Relaxed structures from a DFT study of the reaction SiH2* → SiH* + H* (decomposition of an adsorbed fragment; the group's H moves to a surface Si atom that is bonded to its site) bridging neighbouring atoms of two dimers in one row (Si and Si) on otherwise clean Si(001)-2×1, strained by +3.0% in its plane

They can include metastable forms and reference structures, such as a clean host or a free molecule. Learned potentials proposed many of the starting structures, and made any amorphous part.

A slab (H34Si113), relaxed in r2SCAN+rVV10 with the first 64 atoms held:
147
Lattice="15.836 0 0 0 15.836 0 0 0 25" pbc="T T F"
H 1.98 0.826 6
H 5.939 0.826 6
H 9.898 0.826 6
H 13.857 0.826 6
H 1.98 3.134 6
H 5.939 3.134 6
H 9.898 3.134 6
H 13.857 3.134 6
H 1.98 4.785 6
H 5.939 4.785 6
H 9.898 4.785 6
H 13.857 4.785 6
H 1.98 7.093 6
H 5.939 7.093 6
H 9.898 7.093 6
H 13.857 7.093 6
H 1.98 8.743 6
H 5.939 8.743 6
H 9.898 8.743 6
H 13.857 8.743 6
H 1.98 11.052 6
H 5.939 11.052 6
H 9.898 11.052 6
H 13.857 11.052 6
H 1.98 12.703 6
H 5.939 12.703 6
H 9.898 12.703 6
H 13.857 12.703 6
H 1.98 15.011 6
H 5.939 15.011 6
H 9.898 15.011 6
H 13.857 15.011 6
Si 1.98 1.98 6.942
Si 5.939 1.98 6.942
Si 9.898 1.98 6.942
Si 13.857 1.98 6.942
Si 1.98 5.939 6.942
Si 5.939 5.939 6.942
Si 9.898 5.939 6.942
Si 13.857 5.939 6.942
Si 1.98 9.898 6.942
Si 5.939 9.898 6.942
Si 9.898 9.898 6.942
Si 13.857 9.898 6.942
Si 1.98 13.857 6.942
Si 5.939 13.857 6.942
Si 9.898 13.857 6.942
Si 13.857 13.857 6.942
Si 0 1.98 8.273
Si 3.959 1.98 8.273
Si 7.918 1.98 8.273
Si 11.877 1.98 8.273
Si 0 5.939 8.273
Si 3.959 5.939 8.273
Si 7.918 5.939 8.273
Si 11.877 5.939 8.273
Si 0 9.898 8.273
Si 3.959 9.898 8.273
Si 7.918 9.898 8.273
Si 11.877 9.898 8.273
Si 0 13.857 8.273
Si 3.959 13.857 8.273
Si 7.918 13.857 8.273
Si 11.877 13.857 8.273
Si 15.771 -0.001 9.598
Si 4.018 3.961 9.6
Si 7.901 3.968 9.612
Si 11.908 3.97 9.621
Si 15.814 3.96 9.603
Si 3.968 7.911 9.59
Si 7.862 7.917 9.587
Si 11.916 7.905 9.581
Si 15.786 7.916 9.589
Si 4.011 11.886 9.582
Si 7.91 11.875 9.603
Si 11.952 11.887 9.587
Si 15.829 11.88 9.598
Si 3.98 15.831 9.613
Si 7.865 15.83 9.612
Si 11.869 15.827 9.622
Si 1.943 0 10.821
Si 2.008 3.957 10.82
Si 1.951 7.918 10.82
Si 9.892 7.904 10.772
Si 2.017 11.883 10.819
Si 9.955 11.904 10.81
Si 9.9 3.989 10.884
Si 9.849 15.795 10.883
Si 5.963 3.961 11.044
Si 13.871 3.958 11.039
Si 5.904 7.907 11.008
Si 13.847 7.917 11.017
Si 5.946 11.901 11.003
Si 13.896 11.887 11.024
Si 13.823 15.829 11.036
Si 5.923 15.818 11.059
Si 9.979 9.882 11.978
Si 1.974 1.979 12.106
Si 9.874 1.974 12.133
Si 1.974 5.938 12.102
Si 1.995 9.901 12.1
Si 1.976 13.858 12.111
Si 9.853 6.006 12.168
Si 9.858 13.814 12.202
Si 5.906 9.911 12.326
Si 5.929 1.977 12.426
Si 13.85 1.976 12.422
Si 13.869 5.948 12.415
Si 5.918 5.951 12.431
Si 13.898 9.896 12.386
Si 13.848 13.852 12.429
Si 5.953 13.83 12.463
Si 8.078 9.934 13.287
Si 0.122 1.88 13.625
Si 8.024 1.878 13.637
Si 11.739 2.04 13.616
Si 3.822 2.075 13.625
Si 3.816 5.838 13.625
Si 11.765 5.895 13.634
Si 0.132 6.04 13.627
Si 0.147 9.804 13.61
Si 3.848 10 13.615
Si 11.809 10.015 13.571
Si 3.828 13.753 13.625
Si 0.122 13.955 13.626
Si 7.98 6.074 13.718
Si 11.755 13.719 13.656
Si 8.033 13.774 13.752
Si 1.003 3.957 14.338
Si 2.958 7.924 14.325
Si 10.992 7.996 14.339
Si 1.011 11.881 14.334
Si 2.948 15.831 14.338
Si 10.882 15.784 14.336
Si 8.872 3.977 14.364
Si 8.652 8.163 14.76
Si 8.76 11.661 14.765
Si 11.1 3.971 14.867
Si 8.662 15.789 14.887
Si 0.722 -0.001 14.981
Si 3.229 3.956 14.984
Si 0.734 7.927 14.973
Si 11.178 11.815 14.998
Si 3.237 11.873 14.977
H 6.539 9.877 16.25
Si 8.032 9.934 16.291
H 8.46 9.88 17.719

A slab (H34Si113), relaxed in r2SCAN+rVV10 with the first 64 atoms held:
147
Lattice="15.836 0 0 0 15.836 0 0 0 25" pbc="T T F"
H 1.98 0.826 6
H 5.939 0.826 6
H 9.898 0.826 6
H 13.857 0.826 6
H 1.98 3.134 6
H 5.939 3.134 6
H 9.898 3.134 6
H 13.857 3.134 6
H 1.98 4.785 6
H 5.939 4.785 6
H 9.898 4.785 6
H 13.857 4.785 6
H 1.98 7.093 6
H 5.939 7.093 6
H 9.898 7.093 6
H 13.857 7.093 6
H 1.98 8.743 6
H 5.939 8.743 6
H 9.898 8.743 6
H 13.857 8.743 6
H 1.98 11.052 6
H 5.939 11.052 6
H 9.898 11.052 6
H 13.857 11.052 6
H 1.98 12.703 6
H 5.939 12.703 6
H 9.898 12.703 6
H 13.857 12.703 6
H 1.98 15.011 6
H 5.939 15.011 6
H 9.898 15.011 6
H 13.857 15.011 6
Si 1.98 1.98 6.942
Si 5.939 1.98 6.942
Si 9.898 1.98 6.942
Si 13.857 1.98 6.942
Si 1.98 5.939 6.942
Si 5.939 5.939 6.942
Si 9.898 5.939 6.942
Si 13.857 5.939 6.942
Si 1.98 9.898 6.942
Si 5.939 9.898 6.942
Si 9.898 9.898 6.942
Si 13.857 9.898 6.942
Si 1.98 13.857 6.942
Si 5.939 13.857 6.942
Si 9.898 13.857 6.942
Si 13.857 13.857 6.942
Si 0 1.98 8.273
Si 3.959 1.98 8.273
Si 7.918 1.98 8.273
Si 11.877 1.98 8.273
Si 0 5.939 8.273
Si 3.959 5.939 8.273
Si 7.918 5.939 8.273
Si 11.877 5.939 8.273
Si 0 9.898 8.273
Si 3.959 9.898 8.273
Si 7.918 9.898 8.273
Si 11.877 9.898 8.273
Si 0 13.857 8.273
Si 3.959 13.857 8.273
Si 7.918 13.857 8.273
Si 11.877 13.857 8.273
Si 15.776 -0.002 9.594
Si 4.017 3.961 9.602
Si 7.898 3.965 9.611
Si 11.896 3.97 9.627
Si 15.809 3.96 9.608
Si 3.974 7.911 9.591
Si 7.879 7.915 9.598
Si 11.921 7.906 9.58
Si 15.792 7.915 9.588
Si 4.008 11.886 9.58
Si 7.899 11.881 9.59
Si 11.946 11.888 9.583
Si 15.826 11.88 9.599
Si 3.982 15.832 9.613
Si 7.87 15.83 9.616
Si 11.871 15.826 9.62
Si 1.946 0 10.82
Si 2.005 3.958 10.822
Si 1.956 7.917 10.819
Si 9.915 7.892 10.794
Si 2.014 11.88 10.819
Si 9.936 11.902 10.786
Si 9.883 3.997 10.892
Si 9.857 15.804 10.889
Si 5.963 3.965 11.047
Si 13.861 3.964 11.046
Si 5.911 7.902 11.009
Si 13.856 7.913 11.01
Si 5.943 11.897 10.997
Si 13.888 11.88 11.024
Si 13.828 15.831 11.027
Si 5.925 15.824 11.06
Si 9.99 9.9 11.956
Si 1.972 1.978 12.107
Si 9.858 1.984 12.139
Si 1.977 5.939 12.105
Si 1.998 9.899 12.1
Si 1.976 13.858 12.107
Si 9.86 5.992 12.195
Si 9.846 13.802 12.181
Si 5.913 9.907 12.32
Si 5.931 1.981 12.432
Si 13.858 1.97 12.416
Si 5.934 5.952 12.442
Si 13.862 5.957 12.424
Si 13.899 9.889 12.382
Si 13.865 13.854 12.417
Si 5.942 13.83 12.451
Si 8.092 9.905 13.274
Si 11.79 9.891 13.525
Si 0.124 1.876 13.627
Si 11.747 2.003 13.607
Si 3.821 2.075 13.625
Si 3.824 5.839 13.622
Si 0.131 6.045 13.626
Si 11.759 5.981 13.642
Si 0.147 9.798 13.61
Si 3.855 9.998 13.613
Si 3.825 13.753 13.625
Si 11.764 13.78 13.634
Si 0.129 13.956 13.63
Si 8.023 1.919 13.652
Si 8.001 6.067 13.727
Si 8.02 13.781 13.737
Si 0.999 3.959 14.332
Si 2.963 7.924 14.325
Si 1.015 11.877 14.329
Si 2.946 15.831 14.338
Si 10.83 15.801 14.361
Si 8.733 3.983 14.58
Si 11.022 3.987 14.661
Si 11.075 7.984 14.693
Si 11.06 11.793 14.703
Si 8.682 8.164 14.771
Si 8.663 11.656 14.765
Si 8.612 15.795 14.886
Si 0.72 -0.001 14.992
Si 3.223 3.958 14.978
Si 0.74 7.927 14.977
Si 3.24 11.871 14.979
H 6.494 9.9 16.237
Si 7.987 9.908 16.289
H 8.403 9.91 17.722

A slab (H34Si113), relaxed in r2SCAN+rVV10 with the first 64 atoms held:
147
Lattice="15.836 0 0 0 15.836 0 0 0 25" pbc="T T F"
H 1.98 0.826 6
H 5.939 0.826 6
H 9.898 0.826 6
H 13.857 0.826 6
H 1.98 3.134 6
H 5.939 3.134 6
H 9.898 3.134 6
H 13.857 3.134 6
H 1.98 4.785 6
H 5.939 4.785 6
H 9.898 4.785 6
H 13.857 4.785 6
H 1.98 7.093 6
H 5.939 7.093 6
H 9.898 7.093 6
H 13.857 7.093 6
H 1.98 8.743 6
H 5.939 8.743 6
H 9.898 8.743 6
H 13.857 8.743 6
H 1.98 11.052 6
H 5.939 11.052 6
H 9.898 11.052 6
H 13.857 11.052 6
H 1.98 12.703 6
H 5.939 12.703 6
H 9.898 12.703 6
H 13.857 12.703 6
H 1.98 15.011 6
H 5.939 15.011 6
H 9.898 15.011 6
H 13.857 15.011 6
Si 1.98 1.98 6.942
Si 5.939 1.98 6.942
Si 9.898 1.98 6.942
Si 13.857 1.98 6.942
Si 1.98 5.939 6.942
Si 5.939 5.939 6.942
Si 9.898 5.939 6.942
Si 13.857 5.939 6.942
Si 1.98 9.898 6.942
Si 5.939 9.898 6.942
Si 9.898 9.898 6.942
Si 13.857 9.898 6.942
Si 1.98 13.857 6.942
Si 5.939 13.857 6.942
Si 9.898 13.857 6.942
Si 13.857 13.857 6.942
Si 0 1.98 8.273
Si 3.959 1.98 8.273
Si 7.918 1.98 8.273
Si 11.877 1.98 8.273
Si 0 5.939 8.273
Si 3.959 5.939 8.273
Si 7.918 5.939 8.273
Si 11.877 5.939 8.273
Si 0 9.898 8.273
Si 3.959 9.898 8.273
Si 7.918 9.898 8.273
Si 11.877 9.898 8.273
Si 0 13.857 8.273
Si 3.959 13.857 8.273
Si 7.918 13.857 8.273
Si 11.877 13.857 8.273
Si 15.783 -0.001 9.589
Si 4.016 3.962 9.602
Si 7.893 3.963 9.609
Si 11.888 3.97 9.63
Si 15.806 3.961 9.61
Si 3.979 7.91 9.591
Si 7.893 7.921 9.612
Si 11.932 7.909 9.579
Si 15.8 7.915 9.585
Si 4.003 11.885 9.578
Si 7.89 11.879 9.582
Si 11.944 11.887 9.584
Si 15.824 11.878 9.599
Si 3.983 15.833 9.61
Si 7.871 15.828 9.619
Si 11.873 15.826 9.617
Si 1.949 0.002 10.819
Si 2.004 3.959 10.823
Si 1.961 7.915 10.82
Si 9.942 7.903 10.817
Si 2.011 11.878 10.82
Si 9.925 11.89 10.774
Si 9.873 4.008 10.896
Si 9.864 15.808 10.896
Si 5.958 3.971 11.048
Si 13.855 3.971 11.047
Si 5.913 7.896 11.014
Si 13.868 7.908 11.005
Si 5.937 11.891 10.994
Si 13.884 11.869 11.026
Si 13.835 15.833 11.012
Si 5.923 15.83 11.06
Si 9.984 9.92 11.991
Si 1.971 1.98 12.105
Si 1.976 5.939 12.109
Si 1.996 9.896 12.1
Si 1.973 13.858 12.102
Si 9.844 1.995 12.152
Si 9.862 5.991 12.205
Si 9.826 13.785 12.16
Si 5.903 9.9 12.318
Si 5.928 1.989 12.432
Si 13.865 1.966 12.401
Si 13.848 5.962 12.428
Si 13.9 9.877 12.386
Si 5.926 13.83 12.437
Si 13.883 13.855 12.393
Si 5.946 5.951 12.453
Si 8.07 9.873 13.282
Si 0.123 1.876 13.624
Si 11.763 1.979 13.6
Si 3.819 2.078 13.623
Si 3.827 5.837 13.622
Si 0.123 6.047 13.622
Si 11.82 9.733 13.584
Si 0.148 9.789 13.611
Si 3.849 9.992 13.612
Si 3.817 13.755 13.621
Si 11.784 13.799 13.602
Si 0.132 13.957 13.628
Si 8.013 1.969 13.663
Si 8.017 6.048 13.739
Si 11.755 6.099 13.656
Si 7.997 13.791 13.716
Si 2.942 -0.001 14.333
Si 0.992 3.962 14.326
Si 10.878 4.036 14.33
Si 2.96 7.917 14.326
Si 10.936 11.739 14.301
Si 1.007 11.872 14.323
Si 10.757 15.798 14.298
Si 8.65 3.989 14.74
Si 8.597 11.66 14.745
Si 8.754 8.151 14.766
Si 8.558 15.805 14.874
Si 0.716 0 14.994
Si 3.215 3.959 14.976
Si 0.737 7.92 14.982
Si 11.171 7.972 15.026
Si 3.231 11.87 14.97
H 6.519 9.92 16.241
Si 8.012 9.877 16.279
H 8.443 9.941 17.705

A slab (H36Si113), relaxed in r2SCAN+rVV10 with the first 64 atoms held:
149
Lattice="15.836 0 0 0 15.836 0 0 0 25" pbc="T T F"
H 1.98 0.826 6
H 5.939 0.826 6
H 9.898 0.826 6
H 13.857 0.826 6
H 1.98 3.134 6
H 5.939 3.134 6
H 9.898 3.134 6
H 13.857 3.134 6
H 1.98 4.785 6
H 5.939 4.785 6
H 9.898 4.785 6
H 13.857 4.785 6
H 1.98 7.093 6
H 5.939 7.093 6
H 9.898 7.093 6
H 13.857 7.093 6
H 1.98 8.743 6
H 5.939 8.743 6
H 9.898 8.743 6
H 13.857 8.743 6
H 1.98 11.052 6
H 5.939 11.052 6
H 9.898 11.052 6
H 13.857 11.052 6
H 1.98 12.703 6
H 5.939 12.703 6
H 9.898 12.703 6
H 13.857 12.703 6
H 1.98 15.011 6
H 5.939 15.011 6
H 9.898 15.011 6
H 13.857 15.011 6
Si 1.98 1.98 6.942
Si 5.939 1.98 6.942
Si 9.898 1.98 6.942
Si 13.857 1.98 6.942
Si 1.98 5.939 6.942
Si 5.939 5.939 6.942
Si 9.898 5.939 6.942
Si 13.857 5.939 6.942
Si 1.98 9.898 6.942
Si 5.939 9.898 6.942
Si 9.898 9.898 6.942
Si 13.857 9.898 6.942
Si 1.98 13.857 6.942
Si 5.939 13.857 6.942
Si 9.898 13.857 6.942
Si 13.857 13.857 6.942
Si 0 1.98 8.273
Si 3.959 1.98 8.273
Si 7.918 1.98 8.273
Si 11.877 1.98 8.273
Si 0 5.939 8.273
Si 3.959 5.939 8.273
Si 7.918 5.939 8.273
Si 11.877 5.939 8.273
Si 0 9.898 8.273
Si 3.959 9.898 8.273
Si 7.918 9.898 8.273
Si 11.877 9.898 8.273
Si 0 13.857 8.273
Si 3.959 13.857 8.273
Si 7.918 13.857 8.273
Si 11.877 13.857 8.273
Si 4.014 3.962 9.602
Si 7.893 3.964 9.612
Si 11.891 3.969 9.628
Si 15.808 3.961 9.609
Si 3.977 7.911 9.594
Si 7.878 7.914 9.597
Si 11.929 7.907 9.573
Si 15.795 7.916 9.587
Si 4.006 11.885 9.58
Si 7.896 11.88 9.588
Si 11.946 11.888 9.581
Si 15.824 11.88 9.601
Si 3.985 15.833 9.615
Si 7.875 15.83 9.621
Si 11.872 15.825 9.619
Si 15.777 15.834 9.595
Si 1.947 0 10.821
Si 2.003 3.959 10.824
Si 1.957 7.918 10.82
Si 9.921 7.898 10.778
Si 2.013 11.879 10.819
Si 9.934 11.895 10.778
Si 9.877 3.998 10.895
Si 9.864 15.796 10.895
Si 5.956 3.968 11.047
Si 13.855 3.968 11.045
Si 5.913 7.902 11.016
Si 13.858 7.918 11.007
Si 5.942 11.895 10.996
Si 13.884 11.879 11.027
Si 13.827 15.827 11.026
Si 5.929 15.827 11.067
Si 9.995 9.897 11.944
Si 1.969 1.978 12.107
Si 9.845 1.979 12.149
Si 1.973 5.94 12.108
Si 1.996 9.9 12.102
Si 1.972 13.857 12.106
Si 9.849 6 12.174
Si 9.848 13.793 12.174
Si 5.919 9.907 12.324
Si 5.931 1.99 12.438
Si 13.861 1.969 12.408
Si 5.938 5.949 12.447
Si 13.854 5.964 12.42
Si 13.886 9.889 12.389
Si 5.936 13.826 12.449
Si 13.854 13.852 12.423
Si 8.106 9.899 13.272
Si 11.762 9.896 13.52
Si 0.122 1.873 13.628
Si 11.754 1.977 13.609
Si 3.818 2.077 13.624
Si 3.823 5.84 13.622
Si 0.124 6.048 13.625
Si 11.748 6.043 13.636
Si 0.141 9.802 13.61
Si 3.854 10.002 13.616
Si 3.818 13.749 13.625
Si 11.744 13.762 13.635
Si 0.125 13.958 13.629
Si 8.02 1.987 13.668
Si 8.015 6.021 13.727
Si 8.017 13.763 13.731
Si 0.989 3.962 14.33
Si 10.813 4.01 14.335
Si 2.965 7.926 14.327
Si 1.017 11.878 14.326
Si 2.939 15.831 14.332
Si 10.806 15.789 14.352
Si 8.606 3.991 14.829
Si 11.061 8.018 14.771
Si 8.655 8.146 14.766
Si 8.665 11.643 14.773
Si 11.072 11.779 14.77
Si 8.595 15.807 14.815
Si 3.211 3.96 14.972
Si 0.74 7.93 14.972
Si 3.241 11.872 14.993
Si 0.714 15.833 15.002
H 11.582 8.056 16.169
H 6.463 9.899 16.222
H 11.597 11.738 16.167
Si 7.955 9.892 16.28
H 8.363 9.886 17.715

A slab (H34Si113), relaxed in r2SCAN+rVV10 with the first 64 atoms held:
147
Lattice="15.836 0 0 0 15.836 0 0 0 25" pbc="T T F"
H 1.98 0.826 6
H 5.939 0.826 6
H 9.898 0.826 6
H 13.857 0.826 6
H 1.98 3.134 6
H 5.939 3.134 6
H 9.898 3.134 6
H 13.857 3.134 6
H 1.98 4.785 6
H 5.939 4.785 6
H 9.898 4.785 6
H 13.857 4.785 6
H 1.98 7.093 6
H 5.939 7.093 6
H 9.898 7.093 6
H 13.857 7.093 6
H 1.98 8.743 6
H 5.939 8.743 6
H 9.898 8.743 6
H 13.857 8.743 6
H 1.98 11.052 6
H 5.939 11.052 6
H 9.898 11.052 6
H 13.857 11.052 6
H 1.98 12.703 6
H 5.939 12.703 6
H 9.898 12.703 6
H 13.857 12.703 6
H 1.98 15.011 6
H 5.939 15.011 6
H 9.898 15.011 6
H 13.857 15.011 6
Si 1.98 1.98 6.942
Si 5.939 1.98 6.942
Si 9.898 1.98 6.942
Si 13.857 1.98 6.942
Si 1.98 5.939 6.942
Si 5.939 5.939 6.942
Si 9.898 5.939 6.942
Si 13.857 5.939 6.942
Si 1.98 9.898 6.942
Si 5.939 9.898 6.942
Si 9.898 9.898 6.942
Si 13.857 9.898 6.942
Si 1.98 13.857 6.942
Si 5.939 13.857 6.942
Si 9.898 13.857 6.942
Si 13.857 13.857 6.942
Si 0 1.98 8.273
Si 3.959 1.98 8.273
Si 7.918 1.98 8.273
Si 11.877 1.98 8.273
Si 0 5.939 8.273
Si 3.959 5.939 8.273
Si 7.918 5.939 8.273
Si 11.877 5.939 8.273
Si 0 9.898 8.273
Si 3.959 9.898 8.273
Si 7.918 9.898 8.273
Si 11.877 9.898 8.273
Si 0 13.857 8.273
Si 3.959 13.857 8.273
Si 7.918 13.857 8.273
Si 11.877 13.857 8.273
Si 4.015 3.962 9.601
Si 7.89 3.965 9.609
Si 11.89 3.97 9.628
Si 15.809 3.961 9.608
Si 3.977 7.91 9.592
Si 7.881 7.915 9.599
Si 11.926 7.908 9.576
Si 15.796 7.916 9.586
Si 4.006 11.885 9.579
Si 7.9 11.88 9.591
Si 11.945 11.888 9.584
Si 15.826 11.879 9.6
Si 3.986 15.833 9.614
Si 7.872 15.831 9.618
Si 11.871 15.825 9.619
Si 15.779 15.834 9.593
Si 1.948 0 10.82
Si 2.004 3.958 10.823
Si 1.958 7.918 10.819
Si 9.923 7.897 10.79
Si 2.014 11.88 10.82
Si 9.937 11.897 10.79
Si 9.874 3.996 10.892
Si 9.861 15.798 10.893
Si 5.956 3.966 11.047
Si 13.857 3.965 11.042
Si 5.913 7.898 11.014
Si 13.859 7.917 11.005
Si 5.941 11.897 10.995
Si 13.887 11.88 11.025
Si 13.829 15.83 11.023
Si 5.928 15.828 11.066
Si 9.989 9.897 11.961
Si 1.972 1.978 12.107
Si 9.841 1.98 12.142
Si 1.976 5.94 12.105
Si 1.997 9.898 12.1
Si 1.975 13.859 12.106
Si 9.843 5.997 12.183
Si 9.844 13.797 12.184
Si 5.911 9.906 12.317
Si 5.935 1.988 12.439
Si 13.861 1.969 12.407
Si 5.94 5.947 12.448
Si 13.866 5.961 12.415
Si 13.9 9.889 12.384
Si 5.938 13.829 12.448
Si 13.865 13.855 12.417
Si 8.087 9.9 13.273
Si 11.791 9.897 13.53
Si 0.123 1.874 13.627
Si 11.752 1.976 13.601
Si 3.821 2.077 13.624
Si 3.825 5.839 13.621
Si 0.131 6.049 13.625
Si 11.764 6.023 13.632
Si 0.148 9.797 13.611
Si 3.854 9.998 13.613
Si 3.823 13.754 13.624
Si 11.764 13.777 13.634
Si 0.129 13.957 13.63
Si 8.025 1.984 13.669
Si 8.012 6.011 13.735
Si 8.012 13.776 13.735
Si 0.994 3.96 14.328
Si 10.808 4.004 14.338
Si 2.961 7.923 14.324
Si 1.013 11.877 14.329
Si 2.946 15.833 14.337
Si 10.799 15.79 14.344
Si 11.039 8.001 14.691
Si 11.05 11.796 14.696
Si 8.644 8.143 14.762
Si 8.655 11.651 14.765
Si 8.588 15.811 14.844
Si 8.597 3.984 14.853
Si 0.719 -0.001 14.994
Si 3.215 3.959 14.973
Si 0.737 7.927 14.983
Si 3.237 11.871 14.977
H 6.485 9.902 16.245
Si 7.978 9.898 16.284
H 8.408 9.894 17.712

A slab (H34Si113), relaxed in r2SCAN+rVV10 with the first 64 atoms held:
147
Lattice="15.836 0 0 0 15.836 0 0 0 25" pbc="T T F"
H 1.98 0.826 6
H 5.939 0.826 6
H 9.898 0.826 6
H 13.857 0.826 6
H 1.98 3.134 6
H 5.939 3.134 6
H 9.898 3.134 6
H 13.857 3.134 6
H 1.98 4.785 6
H 5.939 4.785 6
H 9.898 4.785 6
H 13.857 4.785 6
H 1.98 7.093 6
H 5.939 7.093 6
H 9.898 7.093 6
H 13.857 7.093 6
H 1.98 8.743 6
H 5.939 8.743 6
H 9.898 8.743 6
H 13.857 8.743 6
H 1.98 11.052 6
H 5.939 11.052 6
H 9.898 11.052 6
H 13.857 11.052 6
H 1.98 12.703 6
H 5.939 12.703 6
H 9.898 12.703 6
H 13.857 12.703 6
H 1.98 15.011 6
H 5.939 15.011 6
H 9.898 15.011 6
H 13.857 15.011 6
Si 1.98 1.98 6.942
Si 5.939 1.98 6.942
Si 9.898 1.98 6.942
Si 13.857 1.98 6.942
Si 1.98 5.939 6.942
Si 5.939 5.939 6.942
Si 9.898 5.939 6.942
Si 13.857 5.939 6.942
Si 1.98 9.898 6.942
Si 5.939 9.898 6.942
Si 9.898 9.898 6.942
Si 13.857 9.898 6.942
Si 1.98 13.857 6.942
Si 5.939 13.857 6.942
Si 9.898 13.857 6.942
Si 13.857 13.857 6.942
Si 0 1.98 8.273
Si 3.959 1.98 8.273
Si 7.918 1.98 8.273
Si 11.877 1.98 8.273
Si 0 5.939 8.273
Si 3.959 5.939 8.273
Si 7.918 5.939 8.273
Si 11.877 5.939 8.273
Si 0 9.898 8.273
Si 3.959 9.898 8.273
Si 7.918 9.898 8.273
Si 11.877 9.898 8.273
Si 0 13.857 8.273
Si 3.959 13.857 8.273
Si 7.918 13.857 8.273
Si 11.877 13.857 8.273
Si 3.993 0.002 9.608
Si 15.806 0.002 9.6
Si 3.991 3.961 9.608
Si 7.885 3.962 9.605
Si 11.887 3.965 9.617
Si 15.801 3.958 9.604
Si 3.982 7.913 9.59
Si 7.899 7.918 9.598
Si 11.931 7.916 9.588
Si 15.815 7.919 9.596
Si 3.971 11.882 9.584
Si 7.887 11.876 9.59
Si 11.919 11.879 9.592
Si 15.807 11.876 9.598
Si 7.892 15.833 9.609
Si 11.895 15.828 9.612
Si 1.979 0.013 10.842
Si 1.977 3.95 10.841
Si 1.984 7.927 10.84
Si 9.927 7.903 10.817
Si 1.976 11.869 10.84
Si 9.904 11.866 10.815
Si 9.871 3.983 10.873
Si 9.887 15.808 10.875
Si 5.949 0.006 11.039
Si 5.944 3.972 11.037
Si 13.847 3.968 11.028
Si 5.932 7.9 10.993
Si 13.876 7.918 11.014
Si 5.919 11.894 10.979
Si 13.862 11.869 11.021
Si 13.854 15.834 11.02
Si 1.978 1.982 12.146
Si 9.872 1.977 12.137
Si 1.982 5.939 12.094
Si 1.987 9.898 12.141
Si 10.039 9.88 12.053
Si 9.886 13.808 12.146
Si 1.975 13.858 12.09
Si 9.893 5.968 12.167
Si 5.897 9.903 12.303
Si 5.956 1.994 12.425
Si 13.848 1.98 12.399
Si 5.964 5.959 12.43
Si 13.84 5.95 12.408
Si 13.858 9.89 12.4
Si 5.931 13.841 12.404
Si 13.851 13.851 12.397
Si 8.048 9.911 13.322
Si 0.097 1.981 13.622
Si 3.858 1.984 13.622
Si 11.757 1.97 13.604
Si 8.043 2.066 13.647
Si 0.122 5.946 13.572
Si 3.84 5.941 13.573
Si 11.768 6.104 13.649
Si 11.788 9.798 13.618
Si 0.108 9.894 13.613
Si 3.869 9.9 13.615
Si 11.758 13.804 13.611
Si 0.123 13.855 13.575
Si 3.826 13.856 13.573
Si 8.052 5.972 13.689
Si 8.01 13.798 13.651
Si 10.885 4.041 14.335
Si 8.719 0.004 14.613
Si 0.822 3.97 14.638
Si 3.133 3.968 14.644
Si 0.843 7.917 14.636
Si 3.154 7.915 14.647
Si 0.833 11.877 14.635
Si 3.146 11.881 14.648
Si 0.824 15.831 14.642
Si 3.136 15.834 14.645
Si 11.009 15.808 14.609
Si 8.92 8.026 14.669
Si 8.771 11.765 14.687
Si 11.174 11.796 14.747
Si 8.665 4.004 14.888
Si 11.283 7.97 15.079
H 6.446 9.861 15.775
Si 7.949 9.857 15.807
H 11.583 11.81 16.183
